Relaxed structures from a DFT study of atomic H adsorbed on Al-terminated θ-CuAl2(001)

They can include metastable forms and reference structures, such as a clean host or a free molecule. Learned potentials proposed many of the starting structures, and made any amorphous part.

A slab (Al64Cu24H), relaxed in rev-vdW-DF2 with the first 48 atoms held:
89
Lattice="12.0884 0 0 0 12.0884 0 0 0 22.5" pbc="T T F"
Al 3.979 0.957 6
Al 10.023 0.957 6
Al 0.957 2.065 6
Al 7.001 2.065 6
Al 5.088 3.979 6
Al 11.132 3.979 6
Al 2.065 5.088 6
Al 8.11 5.088 6
Al 3.979 7.001 6
Al 10.023 7.001 6
Al 0.957 8.11 6
Al 7.001 8.11 6
Al 5.088 10.023 6
Al 11.132 10.023 6
Al 2.065 11.132 6
Al 8.11 11.132 6
Cu 0 0 7.218
Cu 6.044 0 7.218
Cu 3.022 3.022 7.218
Cu 9.066 3.022 7.218
Cu 0 6.044 7.218
Cu 6.044 6.044 7.218
Cu 3.022 9.066 7.218
Cu 9.066 9.066 7.218
Al 2.065 0.957 8.435
Al 8.11 0.957 8.435
Al 5.088 2.065 8.435
Al 11.132 2.065 8.435
Al 0.957 3.979 8.435
Al 7.001 3.979 8.435
Al 3.979 5.088 8.435
Al 10.023 5.088 8.435
Al 2.065 7.001 8.435
Al 8.11 7.001 8.435
Al 5.088 8.11 8.435
Al 11.132 8.11 8.435
Al 0.957 10.023 8.435
Al 7.001 10.023 8.435
Al 3.979 11.132 8.435
Al 10.023 11.132 8.435
Cu 0 0 9.653
Cu 6.044 0 9.653
Cu 3.022 3.022 9.653
Cu 9.066 3.022 9.653
Cu 0 6.044 9.653
Cu 6.044 6.044 9.653
Cu 3.022 9.066 9.653
Cu 9.066 9.066 9.653
Al 3.935 6.957 10.75
Al 8.153 11.175 10.749
Al 3.961 0.956 10.815
Al 10.029 0.962 10.822
Al 0.945 2.076 10.811
Al 6.985 2.076 10.821
Al 5.103 3.968 10.822
Al 11.144 3.967 10.81
Al 2.059 5.081 10.822
Al 8.127 5.088 10.815
Al 10.022 6.982 10.815
Al 0.946 8.125 10.82
Al 6.992 8.118 10.84
Al 5.097 10.013 10.839
Al 11.142 10.007 10.822
Al 2.066 11.149 10.815
Cu 12.071 0 12.123
Cu 3.022 3.039 12.123
Cu 9.067 3.005 12.122
Cu 0.017 6.044 12.122
Cu 6.069 6.045 12.13
Cu 9.065 9.04 12.13
Cu 3.024 9.091 12.13
Cu 6.019 12.086 12.13
Al 5.041 8.062 13.025
Al 7.052 10.073 13.029
Al 8.124 0.917 13.102
Al 2.018 1.004 13.145
Al 5.108 2.107 13.108
Al 11.161 2.095 13.107
Al 6.98 3.936 13.108
Al 0.928 3.95 13.107
Al 10.071 5.039 13.145
Al 3.961 5.131 13.101
Al 8.229 6.881 13.066
Al 2.104 6.986 13.103
Al 11.174 8.13 13.108
Al 0.915 10.002 13.108
Al 9.98 11.148 13.1
Al 3.859 11.251 13.065
H 6.046 9.066 14.089

A slab (Al64Cu24H), relaxed in rev-vdW-DF2 with the first 48 atoms held:
89
Lattice="12.0884 0 0 0 12.0884 0 0 0 22.5" pbc="T T F"
Al 3.979 0.957 6
Al 10.023 0.957 6
Al 0.957 2.065 6
Al 7.001 2.065 6
Al 5.088 3.979 6
Al 11.132 3.979 6
Al 2.065 5.088 6
Al 8.11 5.088 6
Al 3.979 7.001 6
Al 10.023 7.001 6
Al 0.957 8.11 6
Al 7.001 8.11 6
Al 5.088 10.023 6
Al 11.132 10.023 6
Al 2.065 11.132 6
Al 8.11 11.132 6
Cu 0 0 7.218
Cu 6.044 0 7.218
Cu 3.022 3.022 7.218
Cu 9.066 3.022 7.218
Cu 0 6.044 7.218
Cu 6.044 6.044 7.218
Cu 3.022 9.066 7.218
Cu 9.066 9.066 7.218
Al 2.065 0.957 8.435
Al 8.11 0.957 8.435
Al 5.088 2.065 8.435
Al 11.132 2.065 8.435
Al 0.957 3.979 8.435
Al 7.001 3.979 8.435
Al 3.979 5.088 8.435
Al 10.023 5.088 8.435
Al 2.065 7.001 8.435
Al 8.11 7.001 8.435
Al 5.088 8.11 8.435
Al 11.132 8.11 8.435
Al 0.957 10.023 8.435
Al 7.001 10.023 8.435
Al 3.979 11.132 8.435
Al 10.023 11.132 8.435
Cu 0 0 9.653
Cu 6.044 0 9.653
Cu 3.022 3.022 9.653
Cu 9.066 3.022 9.653
Cu 0 6.044 9.653
Cu 6.044 6.044 9.653
Cu 3.022 9.066 9.653
Cu 9.066 9.066 9.653
Al 10.009 0.944 10.804
Al 3.954 0.951 10.783
Al 6.976 2.07 10.813
Al 11.165 3.946 10.789
Al 5.088 3.961 10.817
Al 2.079 5.102 10.804
Al 8.122 5.095 10.819
Al 3.972 6.997 10.81
Al 10.016 6.989 10.819
Al 0.952 8.134 10.813
Al 6.985 8.125 10.812
Al 5.084 10.026 10.845
Al 11.15 10.023 10.817
Al 8.114 11.138 10.81
Al 2.071 11.157 10.783
Al 0.983 2.039 10.893
Cu 0.012 0.027 12.135
Cu 2.995 3.01 12.134
Cu 9.043 3.016 12.119
Cu 6.049 6.034 12.125
Cu 0.007 6.067 12.119
Cu 3.032 9.09 12.129
Cu 9.076 9.061 12.124
Cu 6.021 12.078 12.129
Al 3.784 11.326 13.019
Al 8.127 0.909 13.09
Al 5.052 2.054 13.123
Al 11.127 2.119 13.085
Al 6.924 3.906 13.082
Al 0.905 3.983 13.086
Al 3.951 5.109 13.098
Al 10.024 5.087 13.102
Al 8.164 6.946 13.086
Al 2.113 6.983 13.09
Al 5.125 8.132 13.103
Al 11.204 8.186 13.082
Al 6.979 9.985 13.103
Al 0.968 10.057 13.123
Al 10.001 11.159 13.098
Al 1.904 1.12 13.503
H 1.586 1.431 15.054

A slab (Al64Cu24H), relaxed in rev-vdW-DF2 with the first 48 atoms held:
89
Lattice="12.0884 0 0 0 12.0884 0 0 0 22.5" pbc="T T F"
Al 3.979 0.957 6
Al 10.023 0.957 6
Al 0.957 2.065 6
Al 7.001 2.065 6
Al 5.088 3.979 6
Al 11.132 3.979 6
Al 2.065 5.088 6
Al 8.11 5.088 6
Al 3.979 7.001 6
Al 10.023 7.001 6
Al 0.957 8.11 6
Al 7.001 8.11 6
Al 5.088 10.023 6
Al 11.132 10.023 6
Al 2.065 11.132 6
Al 8.11 11.132 6
Cu 0 0 7.218
Cu 6.044 0 7.218
Cu 3.022 3.022 7.218
Cu 9.066 3.022 7.218
Cu 0 6.044 7.218
Cu 6.044 6.044 7.218
Cu 3.022 9.066 7.218
Cu 9.066 9.066 7.218
Al 2.065 0.957 8.435
Al 8.11 0.957 8.435
Al 5.088 2.065 8.435
Al 11.132 2.065 8.435
Al 0.957 3.979 8.435
Al 7.001 3.979 8.435
Al 3.979 5.088 8.435
Al 10.023 5.088 8.435
Al 2.065 7.001 8.435
Al 8.11 7.001 8.435
Al 5.088 8.11 8.435
Al 11.132 8.11 8.435
Al 0.957 10.023 8.435
Al 7.001 10.023 8.435
Al 3.979 11.132 8.435
Al 10.023 11.132 8.435
Cu 0 0 9.653
Cu 6.044 0 9.653
Cu 3.022 3.022 9.653
Cu 9.066 3.022 9.653
Cu 0 6.044 9.653
Cu 6.044 6.044 9.653
Cu 3.022 9.066 9.653
Cu 9.066 9.066 9.653
Al 10.004 0.938 10.816
Al 3.961 0.956 10.793
Al 0.958 2.06 10.807
Al 6.997 2.065 10.82
Al 11.152 3.95 10.814
Al 5.108 3.954 10.808
Al 2.089 5.11 10.809
Al 8.121 5.082 10.818
Al 3.976 7.008 10.839
Al 9.999 6.977 10.791
Al 0.942 8.107 10.821
Al 6.994 8.11 10.794
Al 5.103 10.018 10.806
Al 11.13 9.992 10.798
Al 8.113 11.137 10.817
Al 2.069 11.141 10.854
Cu 3.032 3.023 12.109
Cu 9.083 3.012 12.13
Cu 6.061 6.002 12.115
Cu 12.082 6.015 12.108
Cu 9.037 9.062 12.107
Cu 6.043 12.072 12.128
Cu 12.07 12.067 12.121
Cu 3.003 9.078 12.191
Al 0.746 9.887 13.047
Al 8.141 0.923 13.111
Al 5.113 2.091 13.098
Al 11.181 2.084 13.1
Al 0.95 3.945 13.101
Al 6.984 3.917 13.105
Al 3.954 5.114 13.094
Al 9.988 5.117 13.094
Al 2.064 6.931 13.11
Al 8.133 6.977 13.099
Al 5.189 8.066 13.126
Al 6.961 9.978 13.092
Al 9.976 11.142 13.098
Al 3.923 11.378 13.113
Al 1.996 1.019 13.159
Al 11.03 8.008 13.153
H 3.718 9.66 13.592
